Relaxed point defects in Hf2ON2 (P1)

Each is one defect in a periodic cell, named by the atoms that it adds and removes. Nearby atoms may have rearranged, and its site needn't be the most stable one. Unless it was free, the lattice is the bulk crystal's, which may come from another functional.

One interstitial Na atom (Hf32N32NaO16, charge -1), loosely relaxed in r2SCAN:
81
Lattice="5.7817 -4.076 7.1268 5.7941 8.2042 0.0006 -5.789 4.1298 7.1288" pbc="T T T"
Hf 2.466 4.351 0.591
Hf 5.39 5.498 1.733
O 4.792 7.582 1.763
N 1.89 2.887 2.045
Hf -0.18 3.227 2.065
Hf 2.611 7.297 2.141
Hf 2.886 1.002 2.259
N 3.336 5.271 2.402
N 6.208 6.09 3.646
Hf 2.919 10.177 3.592
N -0.748 1.969 3.736
N 0.319 4.541 3.653
O 1.705 0.34 3.929
Hf 2.299 4.037 3.856
Hf 5.345 8.067 3.881
O 3.761 2.232 4.045
Na 4.909 4.233 3.977
N 3.154 8.131 4.008
Hf 8.215 6.386 4.089
Hf -0.429 3.376 5.344
Hf 8.269 3.362 5.338
O -2.647 3.144 5.392
O 6.084 3.05 5.428
N 3.391 5.233 5.368
O 0.795 7.485 5.548
O 3.672 -0.702 5.573
Hf 2.637 1.259 5.732
N 1.602 3.074 5.683
Hf -0.272 9.427 5.7
N 5.051 7.532 5.834
Hf 5.793 -1.015 5.893
N 7.775 5.333 5.939
Hf 2.919 7.233 5.861
N -0.981 5.372 5.962
Hf 5.702 5.603 6.056
Hf 2.887 4.148 7.103
N 1.674 0.262 7.223
O -0.749 2.467 7.242
N -1.223 8.357 7.227
N 3.668 2.109 7.313
O 7.959 2.4 7.268
N 0.792 10.314 7.276
Hf 2.63 -1.582 7.42
Hf -0.114 6.567 7.405
N 6.043 0.379 7.5
Hf -2.936 2.476 7.468
Hf 5.712 2.484 7.471
N 3.158 8.58 7.539
O 4.886 -2.176 7.591
N 4.891 4.497 7.609
N -3.733 4.555 7.575
O 1.932 6.042 7.606
Hf 5.4 8.309 7.773
Hf 2.44 1.365 8.936
O 1.885 3.494 8.926
N -0.83 5.289 8.91
N 7.951 5.274 8.94
Hf -0.309 3.166 9.216
Hf 2.715 7.38 9.247
O 3.388 -0.507 9.269
Hf 5.874 5.216 9.284
N 4.715 6.98 9.268
O 0.456 7.706 9.331
N -2.373 2.995 9.442
N 0.392 1.186 9.517
N 6.324 3.026 9.451
Hf 0.04 5.95 10.738
N 3.291 1.957 10.789
N 3.249 8.657 10.811
N 2.138 6.05 10.87
Hf 2.468 3.956 11.024
Hf 5.303 8.113 10.994
N 0.254 3.975 11.131
O 4.554 4.426 11.098
Hf 5.31 2.348 11.212
O 6.621 6.307 11.173
N 0.503 1.118 12.466
Hf 2.638 1.27 12.777
N 4.509 7.171 12.834
N 2.188 3.308 13.007
Hf -0.006 0.071 14.226

One interstitial Na atom (Hf32N32NaO16, atomic moments summing to 0.7 μB), loosely relaxed in r2SCAN:
81
Lattice="5.7817 -4.076 7.1268 5.7941 8.2042 0.0006 -5.789 4.1298 7.1288" pbc="T T T"
Hf 2.463 4.356 0.598
Hf 5.387 5.507 1.737
O 4.792 7.595 1.771
N 1.897 2.888 2.054
Hf -0.169 3.235 2.076
Hf 2.603 7.3 2.133
Hf 2.889 1.003 2.272
N 3.326 5.287 2.401
Hf 2.906 10.189 3.595
N -0.753 1.967 3.74
N 0.319 4.534 3.666
N 6.191 6.069 3.669
O 1.695 0.326 3.937
Hf 2.293 4.032 3.864
Na 4.881 4.196 3.915
Hf 5.333 8.072 3.883
N 3.146 8.139 4.001
O 3.75 2.203 4.06
Hf -0.471 6.408 4.102
Hf 8.215 6.382 4.091
Hf -0.43 3.374 5.346
Hf 8.275 3.367 5.331
O -2.651 3.145 5.396
O 6.073 3.087 5.413
N 3.418 5.218 5.362
O 3.687 -0.706 5.559
O 0.793 7.482 5.551
Hf 2.626 1.24 5.737
N 1.6 3.066 5.693
Hf -0.271 9.435 5.718
Hf 5.811 -1.006 5.884
Hf 2.914 7.229 5.862
N 5.056 7.515 5.851
N 7.771 5.342 5.951
N -0.979 5.364 5.974
Hf 5.672 5.57 5.988
Hf 2.894 4.138 7.108
N 1.669 0.185 7.236
O -0.752 2.427 7.248
N -1.223 8.361 7.237
N 3.661 2.099 7.316
O 7.947 2.409 7.263
N 0.785 10.326 7.284
Hf 2.726 -1.605 7.408
Hf -0.108 6.575 7.412
N 6.043 0.38 7.5
Hf -2.953 2.495 7.47
Hf 5.713 2.487 7.469
N 3.141 8.59 7.524
O 4.864 -2.167 7.585
N 4.908 4.512 7.62
N -3.739 4.563 7.578
O 1.95 6.04 7.597
Hf 5.363 8.421 7.743
Hf 2.445 1.354 8.945
O 1.892 3.494 8.925
N -0.824 5.298 8.92
N 7.874 5.308 8.927
Hf -0.307 3.187 9.227
N 4.768 7.003 9.198
Hf 2.733 7.374 9.232
O 3.407 -0.518 9.276
O 0.481 7.709 9.316
N -2.374 2.998 9.445
Hf 5.818 5.157 9.363
N 0.399 1.207 9.512
N 6.319 3.007 9.458
Hf 0.052 5.957 10.743
N 3.296 1.951 10.788
N 3.262 8.651 10.802
N 2.154 6.049 10.865
Hf 2.47 3.95 11.022
Hf 5.319 8.12 10.982
N 0.269 3.984 11.129
O 4.573 4.429 11.081
O 6.607 6.308 11.188
N 0.504 1.122 12.462
Hf 2.64 1.276 12.783
N 4.508 7.177 12.833
N 2.197 3.317 13.007
Hf -0.008 0.074 14.221

One interstitial Na atom (Hf64N64NaO32, charge +1), relaxed in r2SCAN:
161
Lattice="11.5707 -8.2058 -0.002 11.5831 4.0744 -7.1282 11.5758 4.1282 7.1274" pbc="T T T"
Hf 20.155 -1.688 -6.853
Hf 14.412 2.445 -6.783
Hf 16.926 0.221 -6.542
N 19.405 -2.924 -5.336
Hf 11.133 1.289 -5.286
Hf 19.821 1.298 -5.288
O 10.585 3.46 -5.311
N 16.388 -1.249 -5.099
Hf 19.956 -5.021 -4.993
Hf 14.337 -0.877 -5.019
Hf 23.014 -0.884 -5.013
O 20.79 -0.576 -4.962
Hf 17.352 -3.134 -4.864
Hf 14.461 5.083 -4.862
N 14.95 2.936 -4.776
Hf 16.973 3.064 -4.767
N 17.775 1.146 -4.719
Hf 11.583 -2.134 -3.523
Hf 20.267 -2.132 -3.526
N 11.983 1.905 -3.458
N 20.671 1.904 -3.459
Hf 17.371 6.072 -3.535
N 13.734 -2.168 -3.369
N 22.409 -2.168 -3.368
N 14.865 0.401 -3.439
N 23.548 0.394 -3.443
Hf 16.919 -0.156 -3.255
Hf 8.237 -0.144 -3.269
Hf 25.606 -0.136 -3.26
Hf 14.011 -4.265 -3.227
Hf 22.691 -4.26 -3.232
O 16.15 -3.828 -3.164
Hf 19.819 3.938 -3.22
O 13.255 4.381 -3.158
N 20.501 -4.189 -3.108
O 26.862 -1.949 -3.056
N 17.612 4.029 -3.061
Hf 16.89 -5.946 -3.022
O 18.179 -1.949 -3.049
Hf 13.993 2.257 -3.003
Hf 22.696 2.252 -3.019
Hf 14.081 -0.749 -1.789
Hf 22.766 -0.749 -1.781
N 9.224 1.047 -1.778
N 17.876 1.07 -1.782
N 26.557 1.071 -1.779
O 11.83 -0.986 -1.732
O 20.501 -0.983 -1.732
O 29.183 -0.977 -1.738
O 15.269 3.348 -1.56
O 23.949 3.351 -1.567
Hf 14.226 -6.978 -1.472
O 18.142 -4.828 -1.533
Hf 11.36 1.236 -1.5
Hf 20.017 1.219 -1.476
Hf 28.694 1.215 -1.472
Hf 8.4 -2.893 -1.37
Hf 17.101 -2.868 -1.385
Hf 25.779 -2.905 -1.364
N 7.376 -1.078 -1.418
N 16.093 -1.063 -1.402
N 24.778 -1.078 -1.401
Hf 22.891 5.297 -1.357
Hf 11.6 -5.125 -1.255
N 13.765 -4.939 -1.251
N 10.877 3.268 -1.259
N 19.568 3.266 -1.253
N 13.502 1.225 -1.154
N 22.184 1.223 -1.157
Hf 8.721 3.083 -1.245
Hf 17.406 3.083 -1.222
Hf 26.078 3.084 -1.248
N 4.833 1.242 -1.148
Hf 8.863 0.004 0.012
Hf 17.372 0.003 0.002
Hf 26.045 -0.005 0.003
N 7.449 -3.987 0.13
N 16.089 -3.93 0.11
O 13.721 -1.696 0.13
O 22.394 -1.703 0.129
N 13.237 4.202 0.123
N 21.927 4.203 0.13
O 19.508 6.509 0.127
N 9.473 -2.031 0.205
N 18.13 -2.029 0.214
N 26.813 -2.038 0.219
O 5.027 -1.676 0.162
N 23.926 6.168 0.216
Hf 17.191 -5.613 0.273
Hf 20.189 -1.632 0.349
Hf 28.869 -1.625 0.347
Na 6.319 0.126 0.266
Hf 14.364 2.444 0.277
Hf 23.05 2.432 0.28
N 20.506 -3.752 0.377
N 11.828 -3.749 0.385
Hf 11.545 -1.651 0.353
N 2.057 0.415 0.448
N 10.802 0.426 0.449
N 28.095 0.419 0.448
N 17.629 4.467 0.38
N 26.308 4.462 0.382
O 10.656 -6.304 0.466
N 19.413 0.422 0.45
O 7.77 1.874 0.454
O 16.455 1.904 0.466
O 25.135 1.902 0.47
Hf 22.711 -3.854 0.587
Hf 14.002 -3.848 0.592
Hf 19.833 4.359 0.59
Hf 25.597 -2.788 1.842
Hf 16.905 -2.749 1.847
O 7.681 -0.634 1.817
O 16.36 -0.615 1.809
O 25.046 -0.619 1.817
N 4.95 1.174 1.791
N 13.62 1.195 1.787
N 22.301 1.198 1.794
N 13.49 -5.325 2.03
N 10.597 2.872 2.027
N 19.288 2.884 2.024
Hf 20.122 -4.959 2.103
O 17.861 -4.643 2.139
Hf 14.17 -0.901 2.145
Hf 22.851 -0.896 2.138
Hf 17.237 3.25 2.063
O 14.992 3.549 2.161
O 23.679 3.551 2.171
N 12.104 -1.129 2.333
N 20.782 -1.127 2.327
N 29.466 -1.127 2.328
Hf 11.582 1.002 2.292
Hf 20.249 0.997 2.268
N 14.864 -2.899 2.393
N 23.549 -2.905 2.383
N 20.661 5.306 2.391
Hf 14.457 1.98 3.581
N 20.645 -3.68 3.677
N 17.767 -2.169 3.667
N 26.452 -2.173 3.67
N 16.614 1.934 3.695
N 7.93 1.961 3.748
N 17.734 4.515 3.661
Hf 22.701 -4.209 3.86
Hf 16.908 -0.156 3.899
N 14.718 -0.062 4.018
N 23.403 -0.059 4.017
O 10.356 0.3 3.966
O 19.037 0.302 3.964
Hf 19.798 -1.816 4.105
O 12.39 2.174 4.069
O 21.07 2.186 4.076
Hf 16.928 3.314 5.202
Hf 19.861 -4.823 5.339
N 23.659 -3.007 5.344
O 14.723 3.134 5.376
O 21.046 -0.723 5.557
N 10.305 3.05 5.722
N 16.661 -0.807 5.873
N 19.282 -2.849 5.966
Hf 11.577 4.124 7.127
